Relaxed structures from a DFT study of a Ge dangling bond (backed by three Ge) near the interface of SiO2 on Ge(001)

They can include metastable forms and reference structures, such as a clean host or a free molecule. Learned potentials proposed many of the starting structures, and made any amorphous part.

A reaction's end (Ge96H5O72Si30, net moment 1 μB), relaxed in r2SCAN:
203
Lattice="11.3532 0 0 0 11.3532 0 -0.0758 -0.4005 28.642" pbc="T T T"
O 11.34 5.69 0.362
O 5.64 11.213 0.366
Ge 9.825 10.111 0.622
Ge 6.927 6.858 0.791
Ge 10.268 4.374 0.873
Ge 6.696 1.112 1.041
Ge 3.649 3.688 1.042
Ge 4.507 10.04 1.042
Ge 2.003 1.844 1.095
Ge 1.137 6.789 1.14
Ge 11.168 8.576 2.147
Ge 8.428 5.463 2.153
Ge 0.052 2.735 2.29
Ge 5.651 8.329 2.312
Ge 8.441 11.268 2.267
Ge 5.463 2.725 2.362
Ge 2.711 5.462 2.426
Ge 2.854 11.29 2.367
Ge 9.815 7.022 3.575
Ge 1.327 9.836 3.639
Ge 9.896 1.325 3.653
Ge 7.025 4.111 3.657
Ge 4.188 6.937 3.709
Ge 7.094 9.772 3.711
Ge 4.222 1.267 3.875
Ge 1.319 4.113 3.874
Ge 8.457 2.716 5.094
Ge 5.636 5.539 5.119
Ge 11.22 5.619 5.11
Ge 2.743 8.393 5.077
Ge 8.477 8.362 5.135
Ge 11.297 11.247 5.103
Ge 2.773 2.693 5.241
Ge 5.669 11.177 5.179
Ge 9.836 4.17 6.527
Ge 1.336 6.989 6.535
Ge 7.035 6.963 6.543
Ge 4.173 9.78 6.533
Ge 9.895 9.805 6.532
Ge 1.333 1.277 6.587
Ge 7.074 1.284 6.554
Ge 4.223 4.136 6.575
Ge 11.273 2.746 7.947
Ge 5.638 2.7 7.983
Ge 2.773 5.562 7.959
Ge 8.439 5.557 7.987
Ge 5.599 8.37 7.951
Ge 11.298 8.404 7.988
Ge 2.768 11.207 7.976
Ge 8.476 11.215 7.97
Ge 4.198 1.272 9.384
Ge 9.881 1.313 9.357
Ge 1.363 4.131 9.382
Ge 7.041 4.132 9.405
Ge 4.197 6.966 9.383
Ge 9.867 6.976 9.403
Ge 1.354 9.818 9.415
Ge 7.017 9.795 9.36
Ge 11.281 -0.076 10.808
Ge 2.779 2.691 10.815
Ge 8.473 2.7 10.803
Ge 5.607 5.543 10.817
Ge 11.312 5.556 10.816
Ge 2.799 8.398 10.802
Ge 8.425 8.403 10.817
Ge 5.607 11.196 10.813
Ge 7.054 1.26 12.191
Ge 4.206 4.105 12.226
Ge 9.909 4.094 12.213
Ge 1.392 6.996 12.204
Ge 7 6.983 12.243
Ge 9.825 9.884 12.195
Ge 1.356 1.291 12.268
Ge 4.188 9.798 12.263
Ge -0.035 8.512 13.533
Ge 5.654 2.654 13.62
Ge 8.461 5.521 13.577
Ge 2.817 5.563 13.63
Ge 2.723 -0.18 13.709
Ge 8.416 -0.105 13.722
Ge 11.312 2.712 13.725
Ge 5.556 8.359 13.731
Ge 9.962 6.979 14.818
Ge 4.175 1.275 15.032
Ge 7.085 4.077 15.004
Ge 1.316 4.275 15.085
Ge 6.971 9.793 15.133
Ge 9.871 1.29 15.161
Ge 4.054 7.035 15.178
Ge 1.427 9.658 15.178
Ge 3.044 3.036 16.287
Ge 5.478 5.351 16.319
Ge 0.466 6.308 16.26
Ge 8.71 8.465 16.254
Ge 8.805 3.078 16.448
Ge 5.522 -0.11 16.534
Ge 11.063 10.906 16.492
H 9.874 4.154 16.622
Ge 2.358 7.973 16.819
O 9.92 9.603 16.813
O 4.255 4.19 16.884
O 6.611 0.998 17.377
O 10.839 6.035 17.749
O 2.444 2.347 17.822
O 6.493 5.698 17.753
O 8.299 7.672 17.767
O 4.575 10.406 17.795
O 8.379 2.693 18.132
O 5.729 8.108 18.095
O -0.047 -0.004 18.209
Si 6.954 7.098 18.438
Si 7.032 1.941 18.625
O 1.276 4.526 18.732
Si 5.165 9.386 18.92
O 5.899 3.016 18.987
Si 2.215 3.281 19.116
Si 0.132 5.582 19.153
O 8.95 10.614 19.334
Si 10.553 10.743 19.517
O 3.56 3.909 19.716
O 6.424 9.986 19.709
O 0.802 6.862 19.89
O 11.062 9.251 19.869
H 3.086 0.477 19.982
O 7.269 1.11 19.982
O 7.281 7.022 20.045
O 4.082 8.805 19.95
Si 5.087 3.749 20.146
O 10.386 4.881 20.093
Si 7.625 10.909 20.203
O 4.006 0.487 20.267
O 1.558 2.414 20.32
O 5.588 5.241 20.431
O 10.868 0.363 20.775
Si 0.499 8.19 20.757
Si 6.877 5.88 21.13
H 3.971 0.732 21.198
O 9.55 2.615 21.213
Si 9.562 4.231 21.309
O 8.055 4.785 21.263
Si 3.403 8.383 21.337
O 1.868 8.887 21.282
O 3.353 6.761 21.494
O 5.189 3.029 21.6
O 1.658 4.545 21.847
O 7.858 10.635 21.775
Si 10.446 1.442 21.893
Si 1.609 2.903 21.871
O 11.059 7.7 22.093
Si 2.646 5.69 22.485
O 0.374 2.158 22.576
O 6.469 6.376 22.634
O 4.186 9.075 22.58
O 2.92 2.411 22.67
O 10.294 4.609 22.711
Si 4.265 3.288 22.904
O 9.664 0.672 23.085
Si 8.176 0.06 23.153
O 3.84 4.83 23.182
O 7.163 1.3 23.386
O 4.845 0.144 23.538
O 1.741 6.575 23.495
Si 0.344 7.412 23.558
Si 4.342 10 23.896
O 8.306 5.337 24.134
Si 5.787 1.27 24.223
O 5.07 2.712 24.161
Si 9.895 5.153 24.172
Si 7.04 6.312 24.158
O 0.606 8.845 24.246
O 10.648 6.557 24.435
O 7.962 10.366 24.365
O 7.517 7.798 24.542
O 2.898 10.179 24.585
O 5.48 9.394 24.888
Si 7.08 9.238 25.112
Si 1.626 9.5 25.296
O 10.215 4.142 25.4
O 6.109 5.719 25.373
O 6.087 0.998 25.798
O 8.291 2.443 26.053
O 2.206 8.322 26.245
O 0.804 10.581 26.191
Si 9.194 3.69 26.575
H 9.631 7.911 26.621
O 7.485 9.275 26.692
Si 6.873 2.051 26.751
O 6.004 3.436 26.844
Si 6.523 4.978 26.776
O 8.155 4.915 26.926
Si 8.638 8.501 27.543
Si 2.442 8.354 27.836
Si 0.811 10.86 27.791
O 9.938 3.237 27.93
O 1.678 0.843 28.066
O 5.925 5.759 28.075
O 7.213 1.461 28.201
H 3.927 3.639 28.249
O 3.947 8.807 28.193
O 2.075 6.912 28.427
O 10.743 -0.32 28.541
O 1.459 9.508 28.47
O 8.051 7.419 28.572

A reaction's end (Ge96H5O72Si30, net moment 1 μB), relaxed in r2SCAN:
203
Lattice="11.3532 0 0 0 11.3532 0 -0.0758 -0.4005 28.642" pbc="T T T"
O 11.334 5.699 0.353
O 5.635 11.23 0.371
Ge 9.806 10.137 0.625
Ge 6.931 6.883 0.795
Ge 10.264 4.393 0.896
Ge 6.686 1.133 1.049
Ge 3.641 3.711 1.035
Ge 4.503 10.058 1.049
Ge 1.997 1.866 1.09
Ge 1.129 6.811 1.119
Ge 11.165 8.598 2.134
Ge 8.429 5.492 2.158
Ge 0.057 2.76 2.298
Ge 5.661 8.358 2.312
Ge 8.439 11.303 2.272
Ge 5.457 2.753 2.357
Ge 2.708 5.495 2.411
Ge 2.852 11.314 2.361
Ge 9.82 7.047 3.577
Ge 1.328 9.858 3.631
Ge 9.901 1.352 3.657
Ge 7.025 4.135 3.655
Ge 4.196 6.961 3.698
Ge 7.101 9.8 3.715
Ge 4.222 1.293 3.872
Ge 1.329 4.143 3.872
Ge 8.461 2.744 5.086
Ge 5.641 5.566 5.108
Ge 11.228 5.644 5.105
Ge 2.755 8.419 5.062
Ge 8.485 8.389 5.13
Ge 11.303 11.27 5.093
Ge 2.78 2.72 5.233
Ge 5.673 11.206 5.17
Ge 7.083 1.311 6.546
Ge 9.842 4.194 6.523
Ge 1.353 7.014 6.522
Ge 7.04 6.99 6.536
Ge 4.18 9.809 6.527
Ge 9.908 9.828 6.526
Ge 1.337 1.304 6.578
Ge 4.233 4.163 6.566
Ge 8.491 -0.111 7.949
Ge 11.279 2.769 7.937
Ge 2.782 5.583 7.942
Ge 5.61 8.399 7.937
Ge 2.775 -0.112 7.961
Ge 5.649 2.731 7.965
Ge 8.444 5.585 7.972
Ge 11.325 8.433 7.965
Ge 7.04 9.825 9.344
Ge 4.209 1.308 9.368
Ge 9.889 1.334 9.352
Ge 1.374 4.151 9.373
Ge 7.049 4.157 9.397
Ge 4.198 6.996 9.364
Ge 9.901 6.994 9.369
Ge 1.367 9.853 9.408
Ge 5.63 -0.114 10.773
Ge 11.295 -0.047 10.801
Ge 2.791 2.718 10.804
Ge 8.479 2.721 10.783
Ge 5.604 5.574 10.789
Ge 11.32 5.572 10.792
Ge 2.81 8.43 10.781
Ge 8.479 8.433 10.761
Ge 7.057 1.294 12.184
Ge 4.212 4.143 12.225
Ge 9.929 4.097 12.197
Ge 1.393 7.026 12.177
Ge 7.062 6.997 12.154
Ge 4.235 9.824 12.22
Ge 9.852 9.897 12.192
Ge 1.374 1.312 12.273
Ge 8.446 5.512 13.511
Ge -0.031 8.502 13.53
Ge 5.656 2.69 13.606
Ge 2.812 5.63 13.613
Ge 5.667 8.411 13.619
Ge 2.787 -0.158 13.674
Ge 8.419 -0.088 13.687
Ge -0.028 2.734 13.729
Ge 9.854 7.011 14.772
Ge 4.17 1.329 15.032
Ge 7.082 4.117 14.991
Ge 4.225 7.07 15.042
Ge 9.849 1.301 15.139
Ge 1.338 4.321 15.084
Ge 1.406 9.752 15.138
Ge 6.965 9.852 15.135
Ge 8.672 8.499 16.242
Ge 3.053 3.088 16.286
Ge 5.493 5.402 16.322
Ge 0.18 6.166 16.268
Ge 8.783 3.08 16.411
Ge 5.502 -0.06 16.533
Ge 11.019 10.94 16.492
H 9.893 4.112 16.558
O 10.005 9.518 16.77
O 4.298 4.211 16.859
Ge 1.65 8.032 16.909
O 6.607 1.015 17.403
O 3.15 7.245 17.497
O 2.468 2.385 17.817
O 6.441 5.769 17.793
O 10.65 5.885 17.803
O 8.337 7.659 17.756
O 4.562 10.476 17.83
O 8.368 2.746 18.112
O 5.841 8.237 18.147
H 1.115 8.808 18.107
O 11.217 -0.02 18.225
H 3.35 7.502 18.409
Si 6.993 7.139 18.465
Si 7.03 1.994 18.623
O 1.216 4.51 18.742
Si 5.157 9.453 18.942
O 5.879 3.055 18.98
Si 2.218 3.309 19.115
Si 0.044 5.521 19.185
O 8.839 10.601 19.307
Si 10.447 10.736 19.526
O 3.554 4.016 19.656
O 0.683 6.858 19.854
O 4.001 8.813 19.882
O 10.919 9.245 19.938
O 6.261 10.134 19.879
O 7.272 1.183 19.995
Si 5.064 3.81 20.128
O 7.312 7.041 20.073
O 10.37 4.807 20.179
Si 7.574 10.976 20.243
O 1.636 2.412 20.33
O 5.592 5.28 20.468
O 10.755 0.378 20.765
Si 0.408 8.172 20.764
Si 6.882 5.914 21.171
O 1.798 8.877 21.224
O 9.46 2.598 21.32
O 8.037 4.802 21.328
Si 3.341 8.405 21.306
Si 9.526 4.209 21.401
O 5.105 3.019 21.544
O 3.315 6.784 21.457
O 1.65 4.552 21.836
O 7.891 10.689 21.793
Si 10.411 1.432 21.93
Si 1.613 2.903 21.876
O 11.033 7.658 22.122
O 0.361 2.158 22.544
Si 2.64 5.698 22.467
O 4.134 9.135 22.514
O 6.472 6.421 22.668
O 2.882 2.444 22.751
O 10.287 4.597 22.781
Si 4.248 3.296 22.891
O 3.857 4.857 23.14
Si 8.19 0.079 23.196
O 9.695 0.65 23.156
O 7.189 1.33 23.405
O 4.867 0.167 23.521
O 1.751 6.583 23.492
Si 0.348 7.406 23.582
Si 4.323 10.036 23.855
O 5.101 2.747 24.127
Si 5.795 1.296 24.213
Si 9.895 5.165 24.235
O 8.309 5.37 24.176
Si 7.036 6.335 24.197
O 0.612 8.854 24.236
O 7.932 10.378 24.387
O 10.674 6.557 24.486
O 2.88 10.22 24.543
O 7.513 7.818 24.589
O 5.445 9.384 24.839
Si 7.038 9.257 25.129
Si 1.627 9.532 25.281
O 6.098 5.735 25.399
O 10.208 4.154 25.459
O 6.066 1.018 25.792
O 8.273 2.455 26.063
O 2.231 8.366 26.227
O 0.8 10.607 26.176
Si 9.173 3.691 26.616
H 9.598 8.017 26.592
O 7.414 9.314 26.715
Si 6.851 2.063 26.755
O 5.979 3.446 26.849
Si 6.504 4.986 26.803
O 8.134 4.916 26.958
Si 8.597 8.55 27.542
Si 2.439 8.378 27.825
Si 0.799 10.881 27.779
O 9.905 3.227 27.971
O 1.659 0.868 28.061
O 5.906 5.759 28.105
O 7.196 1.468 28.2
H 3.914 3.655 28.24
O 3.942 8.813 28.205
O 2.046 6.932 28.39
O 10.725 -0.309 28.517
O 8.045 7.41 28.523
O 1.455 9.532 28.454

A reaction's end (Ge96H5O72Si30, net moment 1 μB), relaxed in HSE06:
203
Lattice="11.3532 0 0 0 11.3532 0 -0.0758 -0.4005 28.642" pbc="T T T"
O 11.323 5.702 0.378
O 5.632 11.212 0.378
Ge 9.84 10.111 0.618
Ge 6.923 6.864 0.791
Ge 10.266 4.38 0.878
Ge 6.69 1.11 1.036
Ge 3.648 3.686 1.043
Ge 4.507 10.037 1.048
Ge 2 1.845 1.096
Ge 1.136 6.792 1.129
Ge 11.172 8.578 2.146
Ge 8.426 5.469 2.151
Ge 0.051 2.738 2.289
Ge 5.648 8.325 2.319
Ge 8.442 11.267 2.256
Ge 5.46 2.72 2.363
Ge 2.708 5.466 2.418
Ge 2.851 11.288 2.364
Ge 9.891 1.326 3.647
Ge 9.814 7.024 3.572
Ge 1.325 9.838 3.641
Ge 7.021 4.112 3.652
Ge 4.182 6.936 3.71
Ge 7.096 9.772 3.707
Ge 4.218 1.266 3.875
Ge 1.318 4.116 3.87
Ge 8.452 2.716 5.087
Ge 5.631 5.536 5.113
Ge 11.215 5.621 5.104
Ge 2.737 8.392 5.076
Ge 8.476 8.362 5.131
Ge 11.29 11.248 5.096
Ge 2.769 2.693 5.235
Ge 5.668 11.174 5.173
Ge 7.069 1.284 6.547
Ge 9.832 4.169 6.519
Ge 1.33 6.988 6.532
Ge 7.03 6.961 6.536
Ge 4.17 9.778 6.528
Ge 9.891 9.805 6.527
Ge 1.327 1.276 6.58
Ge 4.219 4.134 6.57
Ge 11.266 2.744 7.939
Ge 5.594 8.366 7.943
Ge 5.632 2.697 7.976
Ge 2.768 5.558 7.951
Ge 8.432 5.554 7.978
Ge 11.291 8.402 7.983
Ge 2.762 11.205 7.967
Ge 8.47 11.213 7.962
Ge 9.874 1.31 9.35
Ge 4.192 1.269 9.375
Ge 1.357 4.126 9.372
Ge 7.035 4.128 9.398
Ge 4.192 6.962 9.375
Ge 9.859 6.972 9.394
Ge 1.348 9.816 9.408
Ge 7.009 9.793 9.352
Ge 11.274 -0.08 10.801
Ge 2.77 2.685 10.805
Ge 8.464 2.694 10.796
Ge 5.6 5.537 10.81
Ge 11.303 5.551 10.804
Ge 2.791 8.393 10.792
Ge 8.416 8.399 10.806
Ge 5.598 11.192 10.806
Ge 7.044 1.255 12.185
Ge 4.199 4.096 12.215
Ge 9.902 4.088 12.201
Ge 1.384 6.987 12.19
Ge 6.992 6.981 12.233
Ge 9.814 9.878 12.184
Ge 1.349 1.286 12.26
Ge 4.177 9.794 12.254
Ge 11.308 8.501 13.519
Ge 5.64 2.646 13.617
Ge 8.454 5.516 13.563
Ge 2.805 5.552 13.617
Ge 2.709 -0.189 13.703
Ge 8.404 -0.117 13.715
Ge 11.302 2.706 13.714
Ge 5.544 8.354 13.719
Ge 9.959 6.968 14.806
Ge 4.162 1.26 15.029
Ge 7.076 4.078 14.987
Ge 9.864 1.28 15.144
Ge 1.307 4.266 15.073
Ge 6.956 9.783 15.127
Ge 4.039 7.027 15.157
Ge 1.413 9.641 15.164
Ge 8.698 8.449 16.238
Ge 3.028 3.024 16.283
Ge 5.461 5.347 16.307
Ge 0.466 6.299 16.252
Ge 8.798 3.074 16.424
Ge 5.515 -0.116 16.539
Ge 11.044 10.889 16.48
H 9.873 4.149 16.585
O 4.255 4.168 16.841
Ge 2.358 7.968 16.815
O 9.876 9.614 16.788
O 6.59 1.005 17.373
O 10.852 6.017 17.743
O 8.292 7.62 17.73
O 2.433 2.36 17.826
O 6.443 5.701 17.754
O 4.58 10.404 17.804
O 8.365 2.699 18.101
O 5.754 8.132 18.082
O 11.291 -0.022 18.19
Si 6.947 7.089 18.425
Si 7.034 1.94 18.615
O 1.259 4.511 18.765
Si 5.17 9.385 18.926
O 5.905 3.003 19.015
Si 2.23 3.291 19.124
Si 0.13 5.59 19.158
O 8.958 10.582 19.346
Si 10.557 10.744 19.513
O 3.581 3.951 19.667
O 6.416 9.998 19.721
O 0.801 6.876 19.877
O 4.111 8.755 19.949
O 11.086 9.269 19.891
O 7.301 1.101 19.96
O 7.278 7.015 20.03
O 10.385 4.912 20.111
H 3.008 0.531 20.199
Si 5.084 3.755 20.151
Si 7.633 10.901 20.201
O 3.925 0.328 20.396
O 1.642 2.406 20.351
O 5.606 5.229 20.466
O 10.866 0.397 20.743
Si 0.52 8.196 20.761
Si 6.891 5.892 21.139
O 9.556 2.639 21.216
H 4.062 0.642 21.293
Si 9.572 4.252 21.324
O 8.07 4.807 21.283
Si 3.424 8.383 21.343
O 1.892 8.886 21.276
O 3.363 6.766 21.527
O 5.121 3.014 21.594
O 7.859 10.639 21.773
Si 10.448 1.457 21.877
Si 1.628 2.906 21.897
O 1.685 4.545 21.859
O 11.09 7.703 22.099
Si 2.659 5.692 22.511
O 0.374 2.167 22.563
O 6.493 6.402 22.637
O 4.204 9.083 22.58
O 10.304 4.618 22.727
O 2.9 2.422 22.755
Si 4.255 3.291 22.93
Si 8.189 0.06 23.147
O 9.674 0.673 23.061
O 3.851 4.836 23.21
O 7.178 1.296 23.388
O 4.856 0.156 23.538
O 1.745 6.565 23.518
Si 0.359 7.416 23.568
Si 4.359 10.01 23.892
O 8.317 5.353 24.143
Si 5.804 1.275 24.223
O 5.1 2.721 24.158
Si 9.903 5.167 24.185
Si 7.053 6.327 24.163
O 0.627 8.849 24.249
O 10.656 6.571 24.441
O 7.986 10.367 24.356
O 7.527 7.809 24.553
O 2.917 10.186 24.58
O 5.502 9.413 24.881
Si 7.099 9.252 25.112
Si 1.646 9.511 25.293
O 10.217 4.157 25.412
O 6.122 5.733 25.374
O 6.098 1.009 25.797
O 8.295 2.453 26.064
O 2.23 8.338 26.241
O 0.825 10.593 26.183
Si 9.195 3.7 26.583
H 9.615 7.884 26.632
O 7.507 9.3 26.686
Si 6.874 2.064 26.752
O 6.006 3.447 26.836
Si 6.527 4.985 26.775
O 8.155 4.922 26.93
Si 8.639 8.508 27.547
Si 2.445 8.357 27.832
Si 0.821 10.866 27.782
O 9.932 3.25 27.938
O 1.675 0.852 28.069
O 5.933 5.757 28.078
O 7.194 1.475 28.204
H 3.925 3.634 28.247
O 3.946 8.785 28.216
O 2.05 6.918 28.407
O 10.751 -0.33 28.525
O 1.473 9.519 28.46
O 8.021 7.461 28.589

A reaction's end (Ge96H5O72Si30, net moment 1 μB), relaxed in HSE06:
203
Lattice="11.3532 0 0 0 11.3532 0 -0.0758 -0.4005 28.642" pbc="T T T"
O 11.286 5.711 0.388
O 5.605 11.22 0.37
Ge 9.828 10.107 0.644
Ge 6.903 6.862 0.782
Ge 10.245 4.384 0.911
Ge 6.673 1.107 1.033
Ge 3.621 3.687 1.031
Ge 4.486 10.043 1.047
Ge 1.973 1.847 1.081
Ge 1.11 6.793 1.133
Ge 8.397 5.474 2.156
Ge 11.157 8.577 2.157
Ge 0.034 2.738 2.295
Ge 5.436 2.723 2.348
Ge 5.628 8.329 2.307
Ge 8.415 11.267 2.26
Ge 2.682 5.465 2.412
Ge 2.825 11.294 2.354
Ge 9.864 1.331 3.644
Ge 6.989 4.116 3.648
Ge 9.786 7.029 3.574
Ge 1.304 9.847 3.64
Ge 4.156 6.943 3.697
Ge 7.066 9.774 3.704
Ge 4.19 1.274 3.863
Ge 1.297 4.118 3.871
Ge 8.423 2.722 5.075
Ge 5.601 5.544 5.099
Ge 11.188 5.621 5.093
Ge 2.714 8.399 5.064
Ge 8.444 8.369 5.123
Ge 11.261 11.254 5.086
Ge 2.745 2.697 5.226
Ge 5.636 11.181 5.158
Ge 7.038 1.292 6.532
Ge 9.798 4.176 6.51
Ge 1.301 6.995 6.515
Ge 6.996 6.97 6.525
Ge 4.137 9.789 6.518
Ge 9.853 9.817 6.514
Ge 1.294 1.285 6.567
Ge 4.189 4.145 6.557
Ge 11.23 2.748 7.918
Ge 2.736 5.569 7.93
Ge 5.558 8.374 7.922
Ge 11.252 8.408 7.947
Ge 2.726 11.216 7.948
Ge 8.433 11.225 7.944
Ge 5.603 2.71 7.95
Ge 8.395 5.564 7.959
Ge 4.162 1.285 9.349
Ge 9.831 1.327 9.336
Ge 1.317 4.139 9.345
Ge 6.97 9.802 9.331
Ge 6.996 4.14 9.381
Ge 4.155 6.974 9.36
Ge 9.826 6.985 9.37
Ge 1.297 9.823 9.371
Ge 2.731 8.403 10.744
Ge 5.563 -0.145 10.77
Ge 11.227 -0.079 10.76
Ge 2.741 2.708 10.761
Ge 8.417 2.713 10.771
Ge 5.564 5.551 10.79
Ge 11.259 5.554 10.767
Ge 8.382 8.412 10.769
Ge 1.316 1.302 12.187
Ge 7.008 1.264 12.162
Ge 4.158 4.107 12.2
Ge 9.861 4.104 12.18
Ge 1.341 6.987 12.153
Ge 6.972 6.992 12.208
Ge 4.107 9.814 12.192
Ge 9.757 9.896 12.16
Ge 11.233 8.472 13.447
Ge 2.673 -0.141 13.637
Ge 5.589 2.639 13.581
Ge 11.289 2.721 13.637
Ge 2.729 5.548 13.595
Ge 8.403 5.507 13.559
Ge 5.49 8.395 13.619
Ge 8.37 -0.078 13.694
Ge 9.839 7.038 14.809
Ge 4.09 1.297 15.025
Ge 7.048 4.03 14.971
Ge 1.272 9.739 15.032
Ge 6.818 9.853 15.04
Ge 9.878 1.325 15.095
Ge 1.223 4.275 15.051
Ge 4.151 6.934 15.072
Ge 8.528 8.575 16.163
Ge 2.969 3.075 16.291
Ge 5.494 5.294 16.31
Ge 2.287 7.908 16.323
Ge 8.807 3.083 16.377
Ge 10.959 10.925 16.442
Ge 5.454 -0.078 16.543
H 9.845 4.196 16.523
O 9.478 9.985 16.603
Ge 0.029 6.97 16.668
O 4.196 4.224 16.849
O 6.577 1.03 17.32
H 11.021 8.322 17.326
O 6.517 5.687 17.716
O 8.224 7.746 17.69
O 2.486 2.331 17.832
O 10.752 5.829 17.86
H 2.839 9.477 17.92
O 4.616 10.427 17.89
O 2.542 8.561 17.955
O 8.403 2.671 18.058
O 0.017 -0.146 18.151
O 5.657 8.023 18.184
Si 6.959 7.076 18.427
Si 7.061 1.937 18.57
O 1.313 4.462 18.772
O 5.94 3.008 18.973
Si 5.234 9.362 18.97
Si 2.291 3.251 19.144
Si 0.16 5.474 19.231
O 9.057 10.647 19.346
Si 10.653 10.721 19.524
O 6.575 9.952 19.603
O 3.637 3.95 19.654
O 7.291 1.085 19.912
O 0.799 6.817 19.865
O 11.089 9.223 19.927
O 7.372 6.959 20.01
Si 5.137 3.744 20.137
O 10.492 4.75 20.218
O 4.245 8.985 20.16
Si 7.711 10.909 20.168
O 1.731 2.372 20.376
O 5.681 5.205 20.471
O 10.995 0.386 20.731
Si 0.555 8.14 20.757
Si 6.972 5.859 21.143
O 9.556 2.541 21.306
O 8.135 4.76 21.31
O 1.921 8.844 21.261
Si 9.615 4.153 21.413
Si 3.457 8.388 21.418
O 3.431 6.76 21.496
O 5.158 2.957 21.55
O 7.888 10.634 21.742
Si 10.527 1.385 21.904
Si 1.697 2.874 21.917
O 1.752 4.519 21.863
O 11.149 7.632 22.104
Si 2.742 5.67 22.489
O 0.433 2.138 22.576
O 6.574 6.391 22.632
O 4.139 9.024 22.739
O 2.954 2.411 22.801
O 10.343 4.535 22.808
Si 4.326 3.254 22.907
Si 8.243 0.013 23.136
O 9.761 0.547 23.059
O 3.951 4.816 23.157
O 7.263 1.27 23.386
O 1.841 6.549 23.506
O 4.926 0.122 23.553
Si 0.446 7.386 23.568
Si 4.365 10.023 23.985
O 5.2 2.707 24.124
Si 5.878 1.25 24.209
Si 9.965 5.155 24.241
O 8.386 5.381 24.18
Si 7.091 6.312 24.176
O 0.708 8.843 24.205
O 7.993 10.322 24.334
O 10.761 6.541 24.463
O 7.517 7.797 24.595
O 2.937 10.268 24.687
O 5.506 9.415 24.969
Si 7.106 9.246 25.145
Si 1.651 9.526 25.308
O 6.145 5.687 25.357
O 10.256 4.165 25.488
O 6.147 0.992 25.788
O 8.316 2.454 26.074
O 2.217 8.336 26.246
O 0.767 10.565 26.189
Si 9.205 3.695 26.623
H 9.64 7.877 26.657
O 7.549 9.32 26.706
Si 6.895 2.051 26.755
O 6.014 3.426 26.843
Si 6.53 4.965 26.776
O 8.156 4.911 26.957
Si 8.657 8.5 27.567
Si 2.425 8.353 27.838
Si 0.789 10.859 27.785
O 9.912 3.225 27.985
O 1.643 0.848 28.055
O 5.92 5.75 28.064
O 7.207 1.459 28.207
H 3.897 3.644 28.236
O 3.926 8.778 28.223
O 2.022 6.915 28.407
O 10.73 -0.331 28.546
O 1.453 9.518 28.464
O 8.013 7.444 28.581
